Relaxed structures: P63/mmc Zr2InN(0001) on F-43m BN(111)B

7 cells of Zr2InN(0001) on 12 of BN(111)B, with [1-540] along [1-21]; the film is strained by +1.8% and +1.8% in the plane and −1.5% along its normal. The learned potential PET-MAD placed the film on the substrate, for up to three pairs of terminations. DFT then relaxed up to 6 Å on each side of the interface, with the rest of the substrate held and the rest of the film rigid, and the same atoms of each slab alone.

The interface (108 B, 14 In, 122 N and 28 Zr atoms), relaxed in r2SCAN+rVV10:
272
Lattice="0 8.8441 0 -7.6592 -4.422 0 0 0 46.08" pbc="T T F"
N -5.102 -2.942 6.796
N -7.655 1.48 6.796
N -2.549 1.48 6.796
B -6.179 -3.563 7.876
B -5.101 -1.705 7.875
B -6.585 0.861 7.879
B -3.626 0.859 7.876
B -1.478 0.861 7.879
B -7.654 2.717 7.875
B -2.548 2.717 7.875
B -4.032 5.283 7.879
B -1.073 5.281 7.876
B -7.656 -1.472 8.125
B -2.55 -1.472 8.125
B -5.103 2.95 8.125
N -7.658 -2.924 8.262
N -6.397 -0.745 8.259
N -3.809 -0.745 8.263
N -1.291 -0.745 8.259
N -5.104 1.498 8.262
N -6.362 3.677 8.263
N -3.844 3.677 8.259
N -1.256 3.677 8.263
N -2.551 5.92 8.262
N -5.105 -2.942 8.79
N -7.658 1.48 8.79
N -2.552 1.48 8.79
B -7.658 -2.946 10.028
B -6.38 -0.736 10.026
B -3.822 -0.734 10.029
B -5.105 1.476 10.028
B -6.375 3.688 10.029
B -3.827 3.686 10.026
B -1.269 3.688 10.029
B -2.552 5.898 10.028
B -1.274 8.108 10.026
B -5.104 -2.945 10.19
B -7.657 1.478 10.19
B -2.551 1.477 10.19
N -5.104 0 10.496
N -7.657 4.422 10.496
N -2.551 4.422 10.496
N -6.401 -2.199 10.581
N -3.809 -2.198 10.584
N -7.653 -0.018 10.582
N -2.547 -0.018 10.582
N -6.362 2.224 10.584
N -3.848 2.223 10.581
N -1.256 2.225 10.584
N -5.1 4.404 10.582
N -1.295 6.645 10.581
B -6.383 -2.211 12.14
B -3.83 -2.211 12.14
B -5.106 0 12.14
B -2.553 0 12.14
B 0 0 12.14
B -6.383 2.211 12.14
B -3.83 2.211 12.14
B -1.276 2.211 12.14
B -5.106 4.422 12.14
B -2.553 4.422 12.14
B 0 4.422 12.14
B -1.276 6.633 12.14
N -6.383 -3.685 12.661
N -5.106 -1.474 12.661
N -2.553 -1.474 12.661
N -6.383 0.737 12.661
N -3.83 0.737 12.661
N -1.276 0.737 12.661
N -5.106 2.948 12.661
N -2.553 2.948 12.661
N 0 2.948 12.661
N -3.83 5.159 12.661
N -1.276 5.159 12.661
N 0 7.37 12.661
B -6.383 -3.685 14.225
B -5.106 -1.474 14.225
B -2.553 -1.474 14.225
B -6.383 0.737 14.225
B -3.83 0.737 14.225
B -1.276 0.737 14.225
B -5.106 2.948 14.225
B -2.553 2.948 14.225
B 0 2.948 14.225
B -3.83 5.159 14.225
B -1.276 5.159 14.225
B 0 7.37 14.225
N -5.106 -2.948 14.746
N -6.383 -0.737 14.746
N -3.83 -0.737 14.746
N -1.276 -0.737 14.746
N -5.106 1.474 14.746
N -2.553 1.474 14.746
N 0 1.474 14.746
N -6.383 3.685 14.746
N -3.83 3.685 14.746
N -1.276 3.685 14.746
N -2.553 5.896 14.746
N 0 5.896 14.746
B -5.106 -2.948 16.309
B -6.383 -0.737 16.309
B -3.83 -0.737 16.309
B -1.276 -0.737 16.309
B -5.106 1.474 16.309
B -2.553 1.474 16.309
B 0 1.474 16.309
B -6.383 3.685 16.309
B -3.83 3.685 16.309
B -1.276 3.685 16.309
B -2.553 5.896 16.309
B 0 5.896 16.309
N -6.383 -2.211 16.831
N -3.83 -2.211 16.831
N -5.106 0 16.831
N -2.553 0 16.831
N 0 0 16.831
N -6.383 2.211 16.831
N -3.83 2.211 16.831
N -1.276 2.211 16.831
N -5.106 4.422 16.831
N -2.553 4.422 16.831
N 0 4.422 16.831
N -1.276 6.633 16.831
B -6.383 -2.211 18.394
B -3.83 -2.211 18.394
B -5.106 0 18.394
B -2.553 0 18.394
B 0 0 18.394
B -6.383 2.211 18.394
B -3.83 2.211 18.394
B -1.276 2.211 18.394
B -5.106 4.422 18.394
B -2.553 4.422 18.394
B 0 4.422 18.394
B -1.276 6.633 18.394
N -6.383 -3.685 18.915
N -5.106 -1.474 18.915
N -2.553 -1.474 18.915
N -6.383 0.737 18.915
N -3.83 0.737 18.915
N -1.276 0.737 18.915
N -5.106 2.948 18.915
N -2.553 2.948 18.915
N 0 2.948 18.915
N -3.83 5.159 18.915
N -1.276 5.159 18.915
N 0 7.37 18.915
B -6.383 -3.685 20.479
B -5.106 -1.474 20.479
B -2.553 -1.474 20.479
B -6.383 0.737 20.479
B -3.83 0.737 20.479
B -1.276 0.737 20.479
B -5.106 2.948 20.479
B -2.553 2.948 20.479
B 0 2.948 20.479
B -3.83 5.159 20.479
B -1.276 5.159 20.479
B 0 7.37 20.479
N -5.106 -2.948 21
N -6.383 -0.737 21
N -3.83 -0.737 21
N -1.276 -0.737 21
N -5.106 1.474 21
N -2.553 1.474 21
N 0 1.474 21
N -6.383 3.685 21
N -3.83 3.685 21
N -1.276 3.685 21
N -2.553 5.896 21
N 0 5.896 21
B -5.107 -2.949 22.561
B -6.383 -0.734 22.561
B -3.832 -0.74 22.559
B -7.658 1.471 22.561
B -5.106 1.469 22.56
B -2.555 1.476 22.56
B -0.005 1.468 22.566
B -6.382 3.69 22.564
B -3.831 3.685 22.569
B -1.284 3.688 22.569
B -2.555 5.894 22.568
B -1.274 8.102 22.564
N -5.105 -0.003 23.047
N -6.401 -2.211 23.081
N -2.546 -0.014 23.078
N -6.374 2.227 23.08
N -3.839 2.217 23.091
N -1.278 2.213 23.095
N -5.106 4.423 23.101
N -2.559 4.424 23.071
N -0.007 4.411 23.091
N -3.822 6.634 23.091
N -1.276 6.628 23.095
N -0.001 8.84 23.073
B -6.321 -2.251 24.62
B -3.913 -2.243 24.642
B -5.108 0.001 24.628
B -7.649 0.091 24.64
B -2.547 0.063 24.621
B -3.757 2.148 24.642
B -6.441 2.18 24.622
B -1.354 2.154 24.649
B -7.657 4.418 24.645
B -2.556 4.418 24.642
B -1.19 6.59 24.65
B -5.114 4.514 24.652
N -5.126 -1.46 25.098
N -6.366 0.745 25.096
N -3.829 0.708 25.092
N -6.397 -3.669 25.19
N -1.28 0.713 25.187
N -7.638 2.95 25.19
N -2.58 2.958 25.176
N -1.278 5.126 25.178
N -3.802 5.178 25.178
Zr -1.124 3.305 27.007
Zr -4.304 3.724 26.991
Zr -2.329 6.266 27.001
Zr -5.551 -1.861 27.242
Zr -0.029 0.006 27.17
Zr -3.311 0.606 27.237
Zr -6.557 1.294 27.234
N -7.343 -2.481 28.327
N -1.884 -0.666 28.333
N -2.93 2.508 28.308
N -6.181 3.164 28.333
N -0.754 5.094 28.329
N -4.066 5.678 28.34
N -5.131 0.015 28.382
Zr -2.577 4.413 29.538
Zr -5.851 5.026 29.549
Zr -0.429 6.964 29.541
Zr -3.667 -1.257 29.596
Zr -6.965 -0.632 29.608
Zr -1.459 1.292 29.552
Zr -4.774 1.917 29.62
In -5.496 -1.889 32.011
In -0.025 0.006 32.011
In -3.308 0.638 32.011
In -6.59 1.269 32.011
In -1.12 3.164 32.011
In -4.402 3.796 32.011
In -2.214 6.323 32.011
Zr -3.673 -1.257 34.452
Zr -6.956 -0.626 34.452
Zr -1.485 1.27 34.452
Zr -4.768 1.901 34.452
Zr -2.579 4.428 34.452
Zr -5.862 5.06 34.452
Zr -0.391 6.955 34.452
N -7.321 -2.521 35.692
N -1.85 -0.625 35.692
N -5.133 0.006 35.692
N -2.944 2.533 35.692
N -6.227 3.165 35.692
N -0.756 5.06 35.692
N -4.039 5.692 35.692
Zr -5.499 -1.889 36.891
Zr -0.028 0.007 36.891
Zr -3.311 0.638 36.891
Zr -6.593 1.27 36.891
Zr -1.123 3.165 36.891
Zr -4.405 3.797 36.891
Zr -2.217 6.324 36.891
In -3.675 -1.263 39.36
In -6.957 -0.631 39.36
In -1.486 1.264 39.36
In -4.769 1.896 39.36
In -2.58 4.422 39.36
In -5.863 5.054 39.36
In -0.392 6.949 39.36

The strained slab of P63/mmc Zr2InN(0001) alone (14 In, 14 N and 28 Zr atoms), relaxed in r2SCAN+rVV10:
56
Lattice="0 8.8441 0 -7.6592 -4.422 0 0 0 25.6" pbc="T T F"
Zr -2.57 -1.481 6.708
Zr -5.853 -0.849 6.708
Zr -0.382 1.046 6.708
Zr -3.665 1.678 6.708
Zr -6.947 2.31 6.708
Zr -1.476 4.205 6.708
Zr -4.759 4.837 6.708
N -4.384 -2.106 7.929
N -2.196 0.421 7.929
N -5.478 1.053 7.929
N -0.007 2.948 7.929
N -3.29 3.579 7.929
N -6.572 4.211 7.929
N -1.101 6.106 7.929
Zr -6.206 -2.736 9.118
Zr -4.018 -0.209 9.118
Zr -7.3 0.422 9.118
Zr -1.829 2.317 9.118
Zr -5.112 2.949 9.118
Zr -2.923 5.476 9.118
Zr -0.735 8.003 9.118
In -5.836 -0.847 11.57
In -0.365 1.048 11.57
In -3.648 1.68 11.57
In -6.93 2.312 11.57
In -1.459 4.207 11.57
In -4.742 4.839 11.57
In -2.554 7.366 11.57
Zr -6.202 -2.741 14.011
Zr -4.013 -0.215 14.011
Zr -7.296 0.417 14.011
Zr -1.825 2.312 14.011
Zr -5.107 2.944 14.011
Zr -2.919 5.471 14.011
Zr -0.731 7.998 14.011
N -4.378 -2.11 15.251
N -2.19 0.417 15.251
N -5.473 1.049 15.251
N -0.002 2.944 15.251
N -3.284 3.576 15.251
N -6.567 4.207 15.251
N -1.096 6.103 15.251
Zr -5.839 -0.846 16.45
Zr -0.368 1.049 16.45
Zr -3.651 1.681 16.45
Zr -6.933 2.312 16.45
Zr -1.462 4.208 16.45
Zr -4.745 4.839 16.45
Zr -2.557 7.366 16.45
In -6.203 -2.747 18.919
In -4.014 -0.22 18.919
In -7.297 0.411 18.919
In -1.826 2.306 18.919
In -5.109 2.938 18.919
In -2.92 5.465 18.919
In -0.732 7.992 18.919

The interface (108 B, 14 In, 122 N and 28 Zr atoms), relaxed in r2SCAN+rVV10:
272
Lattice="0 8.8441 0 -7.6592 -4.422 0 0 0 44.8" pbc="T T F"
B -6.435 -2.24 6.637
B -5.106 0.06 6.639
B 0 0.06 6.639
B -6.33 2.182 6.638
B -3.882 2.182 6.637
B -1.224 2.182 6.638
B -2.553 4.482 6.639
B -3.777 6.604 6.638
B -1.329 6.604 6.637
N -6.429 -3.657 6.823
N -5.106 -1.474 6.775
N -6.336 0.764 6.826
N -3.876 0.765 6.823
N -1.23 0.764 6.826
N -5.106 2.897 6.824
N -2.553 2.948 6.775
N 0 2.897 6.824
N -3.783 5.186 6.826
N -1.323 5.187 6.823
N -2.553 7.319 6.824
N 0 7.37 6.775
B -2.553 -1.463 8.39
B -6.392 0.733 8.389
B -3.82 0.733 8.389
B -1.286 0.733 8.389
B -5.106 2.959 8.39
B 0 2.959 8.39
B -6.373 5.155 8.389
B -3.839 5.155 8.389
B -1.267 5.155 8.389
B -5.106 -1.473 8.485
B -2.553 2.949 8.485
B 0 7.371 8.485
N -5.107 -2.948 8.925
N -6.384 -0.737 8.925
N -3.83 -0.736 8.925
N -1.278 -0.737 8.925
N -2.554 1.474 8.925
N -6.383 3.686 8.925
N -3.831 3.685 8.925
N -1.277 3.686 8.925
N -0.001 5.896 8.925
N -5.107 1.474 8.951
N -0.001 1.474 8.951
N -2.554 5.896 8.951
B -5.106 -2.948 10.498
B -6.383 -0.737 10.498
B -3.83 -0.737 10.498
B -1.276 -0.737 10.498
B -5.106 1.474 10.498
B -2.553 1.474 10.498
B 0 1.474 10.498
B -6.383 3.685 10.498
B -3.83 3.685 10.498
B -1.276 3.685 10.498
B -2.553 5.896 10.498
B 0 5.896 10.498
N -6.383 -2.211 11.019
N -3.83 -2.211 11.019
N -5.106 0 11.019
N -2.553 0 11.019
N 0 0 11.019
N -6.383 2.211 11.019
N -3.83 2.211 11.019
N -1.276 2.211 11.019
N -5.106 4.422 11.019
N -2.553 4.422 11.019
N 0 4.422 11.019
N -1.276 6.633 11.019
B -6.383 -2.211 12.583
B -3.83 -2.211 12.583
B -5.106 0 12.583
B -2.553 0 12.583
B 0 0 12.583
B -6.383 2.211 12.583
B -3.83 2.211 12.583
B -1.276 2.211 12.583
B -5.106 4.422 12.583
B -2.553 4.422 12.583
B 0 4.422 12.583
B -1.276 6.633 12.583
N -6.383 -3.685 13.104
N -5.106 -1.474 13.104
N -2.553 -1.474 13.104
N -6.383 0.737 13.104
N -3.83 0.737 13.104
N -1.276 0.737 13.104
N -5.106 2.948 13.104
N -2.553 2.948 13.104
N 0 2.948 13.104
N -3.83 5.159 13.104
N -1.276 5.159 13.104
N 0 7.37 13.104
B -6.383 -3.685 14.667
B -5.106 -1.474 14.667
B -2.553 -1.474 14.667
B -6.383 0.737 14.667
B -3.83 0.737 14.667
B -1.276 0.737 14.667
B -5.106 2.948 14.667
B -2.553 2.948 14.667
B 0 2.948 14.667
B -3.83 5.159 14.667
B -1.276 5.159 14.667
B 0 7.37 14.667
N -5.106 -2.948 15.188
N -6.383 -0.737 15.188
N -3.83 -0.737 15.188
N -1.276 -0.737 15.188
N -5.106 1.474 15.188
N -2.553 1.474 15.188
N 0 1.474 15.188
N -6.383 3.685 15.188
N -3.83 3.685 15.188
N -1.276 3.685 15.188
N -2.553 5.896 15.188
N 0 5.896 15.188
B -5.106 -2.948 16.752
B -6.383 -0.737 16.752
B -3.83 -0.737 16.752
B -1.276 -0.737 16.752
B -5.106 1.474 16.752
B -2.553 1.474 16.752
B 0 1.474 16.752
B -6.383 3.685 16.752
B -3.83 3.685 16.752
B -1.276 3.685 16.752
B -2.553 5.896 16.752
B 0 5.896 16.752
N -6.383 -2.211 17.273
N -3.83 -2.211 17.273
N -5.106 0 17.273
N -2.553 0 17.273
N 0 0 17.273
N -6.383 2.211 17.273
N -3.83 2.211 17.273
N -1.276 2.211 17.273
N -5.106 4.422 17.273
N -2.553 4.422 17.273
N 0 4.422 17.273
N -1.276 6.633 17.273
B -6.383 -2.211 18.836
B -3.83 -2.211 18.836
B -5.106 0 18.836
B -2.553 0 18.836
B 0 0 18.836
B -6.383 2.211 18.836
B -3.83 2.211 18.836
B -1.276 2.211 18.836
B -5.106 4.422 18.836
B -2.553 4.422 18.836
B 0 4.422 18.836
B -1.276 6.633 18.836
N -6.383 -3.685 19.357
N -5.106 -1.474 19.357
N -2.553 -1.474 19.357
N -6.383 0.737 19.357
N -3.83 0.737 19.357
N -1.276 0.737 19.357
N -5.106 2.948 19.357
N -2.553 2.948 19.357
N 0 2.948 19.357
N -3.83 5.159 19.357
N -1.276 5.159 19.357
N 0 7.37 19.357
B -5.112 -1.479 20.907
B -6.389 0.747 20.909
B -3.83 0.739 20.926
B -1.27 0.739 20.918
B -7.654 2.955 20.93
B -5.105 2.962 20.932
B -2.55 2.951 20.937
B -0.008 2.951 20.926
B -3.826 5.149 20.919
B -6.388 5.155 20.918
B -1.273 5.158 20.926
B -2.546 7.36 20.918
N -3.832 -0.752 21.419
N -6.381 -0.717 21.431
N -7.652 1.48 21.431
N -5.11 1.486 21.433
N -2.547 1.471 21.449
N -0.008 1.473 21.437
N -6.38 3.694 21.446
N -1.277 3.685 21.45
N -5.103 5.885 21.408
N -2.554 5.884 21.432
N -1.284 -0.724 21.451
N -3.824 3.675 21.478
B -3.839 -0.83 22.947
B -6.422 -0.704 22.99
B -7.633 1.473 23.009
B -5.17 1.525 22.979
B -2.494 1.501 23.01
B -0.025 1.458 23.026
B -5.078 5.871 22.954
B -2.576 5.876 23.007
B -1.246 8.123 23.032
B -6.382 3.701 23.057
B -3.828 3.718 23.107
B -1.263 3.672 23.052
N -6.366 -2.199 23.381
N -1.28 6.638 23.444
N -7.658 0.022 23.544
N -5.071 0.034 23.515
N -6.389 2.229 23.547
N -3.839 6.603 23.497
N -2.626 -0.01 23.552
N -0.001 0.005 23.575
N -3.828 2.131 23.588
N -1.266 2.209 23.577
N -5.101 4.432 23.57
N -2.542 4.419 23.585
B -3.871 0.644 24.314
B -6.249 -2.056 24.785
B -1.229 6.692 24.906
Zr -1.327 4.621 25.595
Zr -4.457 5.62 25.61
Zr -6.903 3.116 25.711
Zr -5.776 -0.175 25.89
Zr -2.545 -0.671 25.971
Zr -0.278 1.683 26.001
Zr -3.63 2.366 25.972
N -3.199 4.347 27.025
N -4.3 -1.393 27.124
N -5.417 1.843 27.068
N -7.57 -0.786 27.172
N -2.216 1.186 27.17
N -6.479 4.931 27.153
N -1.016 6.895 27.416
Zr -6.102 -2.032 28.349
Zr -7.215 1.164 28.283
Zr -1.747 3.06 28.345
Zr -5.045 3.727 28.293
Zr -2.836 6.152 28.307
Zr -0.69 -0.083 28.379
Zr -4.005 0.52 28.383
In -2.494 -0.72 30.788
In -5.776 -0.088 30.788
In -0.305 1.807 30.788
In -3.588 2.439 30.788
In -6.87 3.071 30.788
In -1.4 4.966 30.788
In -4.682 5.598 30.788
Zr -6.142 -1.983 33.228
Zr -0.671 -0.088 33.228
Zr -3.953 0.544 33.228
Zr -7.236 1.176 33.228
Zr -1.765 3.071 33.228
Zr -5.048 3.703 33.228
Zr -2.859 6.23 33.228
N -4.319 -1.351 34.469
N -7.601 -0.719 34.469
N -2.13 1.176 34.469
N -5.413 1.808 34.469
N -3.224 4.335 34.469
N -6.507 4.966 34.469
N -1.036 6.861 34.469
Zr -2.497 -0.719 35.667
Zr -5.779 -0.087 35.667
Zr -0.308 1.808 35.667
Zr -3.591 2.44 35.667
Zr -6.873 3.071 35.667
Zr -1.403 4.966 35.667
Zr -4.685 5.598 35.667
In -6.143 -1.989 38.137
In -0.672 -0.094 38.137
In -3.955 0.538 38.137
In -7.237 1.17 38.137
In -1.766 3.065 38.137
In -5.049 3.697 38.137
In -2.86 6.224 38.137
